Relaxed structures: P21/c LaTaO4(001) on I41/amd ZrSiO4(110)

2 cells of LaTaO4(001) on 3 of ZrSiO4(110), with [010] along [1-1-1]; the film is strained by +4.2% and −5.0% in the plane and +0.9% along its normal. The learned potential PET-MAD placed the film on the substrate, for up to three pairs of terminations. DFT then relaxed up to 6 Å on each side of the interface, with the rest of the substrate held and the rest of the film rigid, and the same atoms of each slab alone.

The interface (20 La, 176 O, 24 Si, 20 Ta and 24 Zr atoms), relaxed in r2SCAN+rVV10:
264
Lattice="5.5484 0 0 -1.398 15.1266 0 0 0 51.2" pbc="T T F"
O 4.196 1.093 6.866
O 4.6 3.938 6.852
O 1.88 6.136 6.866
O 2.284 8.98 6.852
O -0.435 11.178 6.866
O -0.031 14.023 6.852
Si 4.391 2.52 7.654
Si 2.075 7.562 7.654
Si -0.24 12.604 7.654
Zr 0.456 5.04 7.897
Zr 3.689 10.082 7.897
Zr 1.373 15.125 7.897
O 3.038 2.237 8.597
O 0.185 2.816 8.611
O 0.722 7.279 8.597
O 3.418 7.858 8.611
O 3.955 12.321 8.597
O 1.102 12.901 8.611
O 1.321 0.418 9.297
O 1.903 4.628 9.306
O 4.554 5.46 9.297
O -0.412 9.671 9.306
O 2.239 10.502 9.297
O 2.821 14.713 9.306
Zr 1.616 2.522 10.126
Zr -0.699 7.564 10.126
Zr 2.534 12.606 10.126
Si 5.547 0.001 10.154
Si 3.232 5.043 10.154
Si 0.916 10.085 10.154
O 5.413 1.362 11.014
O 3.372 3.679 11.009
O 3.097 6.404 11.014
O 1.057 8.722 11.009
O 0.782 11.446 11.014
O -1.258 13.764 11.009
O 2.636 1.364 11.606
O 0.598 3.677 11.609
O 0.321 6.406 11.606
O 3.831 8.719 11.609
O 3.554 11.449 11.606
O 1.516 13.761 11.609
Si 2.774 0 12.474
Zr 4.391 2.521 12.474
Si 0.459 5.042 12.474
Zr 2.075 7.563 12.474
Si 3.692 10.084 12.474
Zr -0.24 12.605 12.474
O 4.078 0.438 13.336
O 4.703 4.604 13.336
O 1.763 5.481 13.336
O 2.387 9.646 13.336
O -0.552 10.523 13.336
O 0.072 14.688 13.336
O 0.312 2.083 13.948
O 2.921 2.959 13.948
O 3.545 7.125 13.948
O 0.605 8.002 13.948
O 1.23 12.167 13.948
O 3.838 13.044 13.948
Zr 0 0 14.81
Si 1.616 2.521 14.81
Zr 3.233 5.042 14.81
Si -0.699 7.563 14.81
Zr 0.918 10.084 14.81
Si 2.534 12.605 14.81
O 1.762 1.153 15.671
O 1.471 3.889 15.671
O -0.553 6.195 15.671
O 4.704 8.932 15.671
O 2.68 11.237 15.671
O 2.388 13.974 15.671
O 4.537 1.153 16.284
O 4.245 3.889 16.284
O 2.221 6.195 16.284
O 1.929 8.932 16.284
O -0.094 11.237 16.284
O -0.386 13.974 16.284
Zr 2.774 0 17.145
Si 4.391 2.521 17.145
Zr 0.459 5.042 17.145
Si 2.075 7.563 17.145
Zr 3.692 10.084 17.145
Si -0.24 12.605 17.145
O 3.086 2.083 18.006
O 0.147 2.959 18.006
O 0.771 7.125 18.006
O 3.38 8.002 18.006
O 4.004 12.167 18.006
O 1.064 13.044 18.006
O 1.304 0.438 18.619
O 1.929 4.604 18.619
O 4.537 5.481 18.619
O -0.387 9.646 18.619
O 2.222 10.523 18.619
O 2.846 14.688 18.619
Si 0 0 19.48
Zr 1.616 2.521 19.48
Si 3.233 5.042 19.48
Zr -0.699 7.563 19.48
Si 0.918 10.084 19.48
Zr 2.534 12.605 19.48
O 5.38 1.383 20.301
O 3.377 3.676 20.339
O 3.091 6.428 20.317
O 1.081 8.726 20.345
O 0.765 11.449 20.345
O 4.268 13.761 20.365
O 0.628 3.69 20.943
O 0.288 6.416 20.95
O 1.454 13.768 20.923
O 2.558 1.376 20.983
O 3.868 8.742 20.976
O 3.553 11.468 21.044
Zr 4.397 2.51 21.787
Si 0.462 5.05 21.812
Zr 2.101 7.572 21.798
Si 1.305 15.116 21.815
Si 3.753 10.085 21.883
Zr -0.229 12.585 21.851
O 4.09 0.38 22.561
O 4.693 4.574 22.643
O 1.824 5.539 22.578
O 0.029 14.637 22.719
O 2.479 9.613 22.772
O -0.531 10.529 22.788
O 0.371 1.997 23.129
O 1.352 12.098 23.139
O 0.63 8.017 23.225
O 3.118 2.727 23.442
O 3.528 7.178 23.36
O 4.007 12.972 23.67
Zr 5.38 0.041 24.135
Si 1.633 2.469 24.074
Zr 3.217 5.119 24.105
Si -0.619 7.517 24.161
Zr 1.079 9.991 24.205
Si 2.455 12.692 24.189
O 1.427 3.99 24.532
O 2.101 14.151 24.741
O -0.384 6.069 24.794
O 1.428 1.177 25.067
O -0.619 8.798 25.157
O 2.229 11.548 25.312
O 2.926 5.763 26.011
O 1.7 9.237 25.963
O 4.043 14.83 26.27
La 0.142 12.919 26.398
La 0.663 4.819 26.558
O 5.215 2.7 26.742
O 2.262 2.759 26.825
O -0.435 10.706 27.052
Ta 1.018 1.415 27.174
Ta 0.266 8.876 27.179
O 1.062 15.001 27.297
O 1.191 7.189 27.573
O 4.045 8.215 27.68
Ta 3.096 6.507 27.967
O 1.659 12.618 28.036
Ta 2.756 14.4 28.03
O 4.62 5.398 28.316
O 4.194 13.066 28.28
O 2.051 4.913 28.43
La 3.08 10.787 28.429
O 4.992 0.897 28.466
La 3.653 3.071 28.678
O 1.001 9.422 28.946
O 1.687 1.724 29.09
O 2.895 6.976 29.855
O 2.235 14.414 29.886
La 0.752 5.667 30.248
La 0.14 13.179 30.234
O -0.948 10.863 30.387
O -0.244 3.335 30.481
O 1.692 11.343 30.689
O 2.357 3.774 30.818
Ta 1.237 2.181 30.935
Ta 0.569 9.748 30.878
O -0.376 8.06 31.003
O 0.331 0.468 31.142
O 3.015 1.406 31.64
O 2.316 8.969 31.64
Ta 3.425 7.328 31.783
Ta 2.726 14.891 31.783
O 4.672 5.769 32.002
O 3.973 13.333 32.002
O 1.98 6.186 32.224
O 1.281 13.75 32.224
La 3.929 3.624 32.592
La 3.23 11.187 32.592
O 0.671 2.544 32.889
O -0.028 10.108 32.889
O 4.44 0.182 33.693
O 3.741 7.745 33.693
La 0.481 6.663 33.981
La -0.218 14.226 33.981
O 2.432 4.106 34.352
O 1.733 11.669 34.352
O -0.26 4.519 34.574
O -0.959 12.082 34.574
Ta 0.987 2.958 34.774
Ta 0.288 10.521 34.774
O 2.101 1.321 34.941
O 1.402 8.884 34.941
O 4.813 2.238 35.54
O 4.114 9.801 35.54
Ta 3.865 0.559 35.654
Ta 3.166 8.122 35.654
O 2.041 6.512 35.829
O 1.342 14.075 35.829
O 4.67 6.971 36.084
O 3.971 14.534 36.084
La 3.589 4.665 36.367
La 2.89 12.228 36.367
O 1.508 3.353 36.739
O 0.809 10.916 36.739
O 3.472 0.902 37.552
O 2.773 8.465 37.552
La 0.688 7.163 37.915
La -0.011 14.726 37.915
O -0.39 4.854 38.201
O -1.089 12.418 38.201
O 2.237 5.312 38.453
O 1.538 12.875 38.453
Ta 1.115 3.699 38.609
Ta 0.416 11.263 38.609
O 0.167 2.023 38.761
O -0.532 9.587 38.761
O 2.923 2.932 39.29
O 2.224 10.495 39.29
Ta 3.991 1.27 39.398
Ta 3.292 8.833 39.398
O 4.496 7.28 39.707
O 3.797 14.844 39.707
O 2.514 0.217 39.932
O 1.815 7.781 39.932
La 3.844 5.072 40.301
La 3.145 12.635 40.301
O 0.593 4.109 40.551
O -0.106 11.672 40.551
O 4.424 1.804 41.323
O 3.725 9.367 41.323
La 1.119 0.539 41.784
La 0.42 8.103 41.784
O 2.309 5.734 42.04
O 1.61 13.298 42.04
O -0.433 5.993 42.309
O -1.131 13.557 42.309
O 2.038 2.887 42.556
O 1.339 10.45 42.556
Ta 0.93 4.523 42.656
Ta 0.231 12.086 42.656
Ta 3.86 2.054 43.089
Ta 3.161 9.617 43.089
O 4.643 3.755 43.484
O 3.944 11.318 43.484
O 2.715 0.576 43.573
O 2.016 8.139 43.573
O 5.229 0.934 43.739
O 4.53 8.498 43.739
La 3.434 6.254 43.986
La 2.735 13.817 43.986
O 1.471 5.022 44.355
O 0.772 12.585 44.355

The strained slab of P21/c LaTaO4(001) alone (20 La, 80 O and 20 Ta atoms), relaxed in r2SCAN+rVV10:
120
Lattice="5.5484 0 0 -1.398 15.1266 0 0 0 32" pbc="T T F"
O 3.859 6.111 6.872
O 3.161 13.674 6.872
La 0.489 5.108 7.166
La -0.21 12.671 7.166
O 2.412 2.557 7.359
O 1.711 10.121 7.359
O -0.12 3.011 7.713
O -0.82 10.574 7.714
O 1.333 7.346 7.849
O 0.635 14.909 7.848
Ta 1.116 1.504 8.116
Ta 0.416 9.068 8.116
Ta 3.274 6.599 8.583
Ta 2.576 14.163 8.583
O 4.84 0.751 8.669
O 4.141 8.314 8.669
O 2.064 5.031 8.9
O 1.366 12.594 8.901
O 4.745 5.442 9.186
O 4.046 13.005 9.186
La 3.692 3.179 9.355
La 2.992 10.743 9.355
O 1.701 1.779 9.855
O 1.002 9.343 9.855
O 2.886 6.944 10.652
O 2.187 14.507 10.652
La 0.825 5.665 10.994
La 0.126 13.229 10.994
O -0.262 3.295 11.239
O -0.961 10.858 11.24
O 2.353 3.778 11.527
O 1.654 11.341 11.527
Ta 1.217 2.196 11.791
Ta 0.518 9.759 11.791
O 0.327 0.492 11.85
O -0.372 8.055 11.85
O 2.991 1.411 12.416
O 2.292 8.975 12.416
Ta 3.401 7.333 12.56
Ta 2.702 14.897 12.56
O 4.648 5.775 12.779
O 3.949 13.338 12.779
O 1.956 6.192 13.001
O 1.257 13.755 13.001
La 3.906 3.629 13.369
La 3.207 11.193 13.369
O 0.647 2.55 13.666
O -0.052 10.113 13.666
O 4.416 0.187 14.47
O 3.717 7.751 14.47
La 0.457 6.668 14.758
La -0.242 14.232 14.758
O 2.408 4.111 15.129
O 1.709 11.675 15.129
O -0.283 4.524 15.35
O -0.982 12.088 15.35
Ta 0.963 2.963 15.551
Ta 0.265 10.526 15.551
O 2.077 1.326 15.718
O 1.378 8.889 15.718
O 4.79 2.243 16.317
O 4.091 9.806 16.317
Ta 3.841 0.564 16.431
Ta 3.142 8.127 16.431
O 2.018 6.517 16.606
O 1.319 14.081 16.606
O 4.647 6.976 16.86
O 3.948 14.539 16.86
La 3.565 4.67 17.144
La 2.867 12.233 17.144
O 1.484 3.358 17.516
O 0.785 10.921 17.516
O 3.449 0.907 18.328
O 2.75 8.47 18.328
La 0.664 7.168 18.691
La -0.035 14.731 18.691
O -0.413 4.86 18.978
O -1.112 12.423 18.978
O 2.213 5.317 19.23
O 1.514 12.88 19.23
Ta 1.091 3.705 19.386
Ta 0.392 11.268 19.386
O 0.143 2.029 19.538
O -0.556 9.592 19.538
O 2.899 2.937 20.067
O 2.2 10.501 20.067
Ta 3.968 1.275 20.174
Ta 3.269 8.838 20.174
O 4.472 7.285 20.483
O 3.773 14.849 20.483
O 2.49 0.223 20.709
O 1.791 7.786 20.709
La 3.82 5.077 21.078
La 3.121 12.641 21.078
O 0.57 4.114 21.328
O -0.129 11.677 21.328
O 4.401 1.809 22.1
O 3.702 9.372 22.1
La 1.096 0.545 22.561
La 0.397 8.108 22.561
O 2.286 5.74 22.817
O 1.587 13.303 22.817
O -0.456 5.999 23.085
O -1.155 13.562 23.085
O 2.015 2.892 23.333
O 1.316 10.456 23.333
Ta 0.906 4.528 23.433
Ta 0.207 12.091 23.433
Ta 3.837 2.059 23.865
Ta 3.138 9.623 23.865
O 2.691 0.581 24.349
O 4.62 3.76 24.261
O 1.992 8.145 24.349
O 3.921 11.323 24.261
O 5.205 0.94 24.516
O 4.506 8.503 24.516
La 3.41 6.259 24.762
La 2.711 13.822 24.762
O 1.447 5.027 25.132
O 0.748 12.591 25.132
